Relaxed surfaces of CdNiO2 (R-3m)

Miller indices refer to the conventional cell with roughly a = 3.1 Å, c = 15.2 Å. A slab's termination, or an adsorbate's site, needn't be the most stable one. Unless it was free, the lattice is the bulk crystal's, which may come from another functional.

A (10-14) slab (20 Cd, 20 Ni and 40 O atoms), relaxed in r2SCAN+U:
80
Lattice="7.0536 0 0 -1.4901 11.2258 0 0 0 23.4683" pbc="T T F"
O 4.119 1.455 7.229
Cd 6.379 2.082 7.211
O 5.51 4.26 7.228
Cd 0.716 4.889 7.21
O -0.152 7.068 7.229
Cd 2.107 7.695 7.211
O 1.238 9.873 7.228
Cd 3.498 10.502 7.21
Ni 2.116 0.698 7.398
O 1.528 2.738 7.365
Ni 3.507 3.506 7.397
O 2.919 5.546 7.366
Ni 4.898 6.311 7.398
O 4.31 8.351 7.365
Ni -0.764 9.119 7.397
O -1.352 11.159 7.366
O 2.023 0.745 9.43
O 3.414 3.552 9.428
O 4.805 6.358 9.43
O -0.858 9.165 9.428
Cd 4.296 1.367 9.509
Ni 1.425 2.791 9.503
Cd 5.687 4.173 9.509
Ni 2.816 5.595 9.504
Cd 0.024 6.98 9.509
Ni 4.207 8.404 9.503
Cd 1.415 9.786 9.509
Ni -1.456 11.208 9.504
O 6.513 2.016 9.594
O 0.85 4.823 9.594
O 2.241 7.628 9.594
O 3.632 10.435 9.594
O 7.007 0.024 11.648
O 1.344 2.83 11.647
O 2.735 5.637 11.648
O 4.125 8.443 11.647
Cd 2.186 0.665 11.734
Ni 6.408 2.069 11.735
Cd 3.576 3.471 11.734
Ni 0.745 4.873 11.734
Cd 4.967 6.278 11.734
Ni 2.136 7.682 11.735
Cd -0.695 9.084 11.734
Ni 3.527 10.486 11.734
O 4.418 1.306 11.82
O 5.809 4.113 11.821
O 0.146 6.919 11.82
O 1.537 9.725 11.821
O 6.303 2.12 13.874
O 0.64 4.927 13.874
O 2.031 7.733 13.874
O 3.422 10.54 13.874
O 2.348 0.584 14.039
Ni 4.337 1.348 13.965
Cd 1.466 2.769 13.96
O 3.739 3.391 14.04
Ni 5.728 4.152 13.965
Cd 2.857 5.576 13.959
O 5.13 6.197 14.039
Ni 0.065 6.961 13.965
Cd 4.248 8.382 13.96
O -0.533 9.004 14.04
Ni 1.456 9.764 13.965
Cd -1.415 11.188 13.959
Ni 2.255 0.631 16.071
O 4.233 1.396 16.102
Ni 3.645 3.436 16.072
O 5.625 4.204 16.103
Ni 5.037 6.244 16.071
O -0.038 7.009 16.102
Ni -0.626 9.049 16.072
O 1.353 9.817 16.103
O 1.643 2.682 16.241
O 3.033 5.487 16.24
O 4.425 8.295 16.241
O -1.238 11.1 16.24
Cd 6.437 2.054 16.259
Cd 0.774 4.86 16.258
Cd 2.165 7.667 16.259
Cd 3.556 10.473 16.258
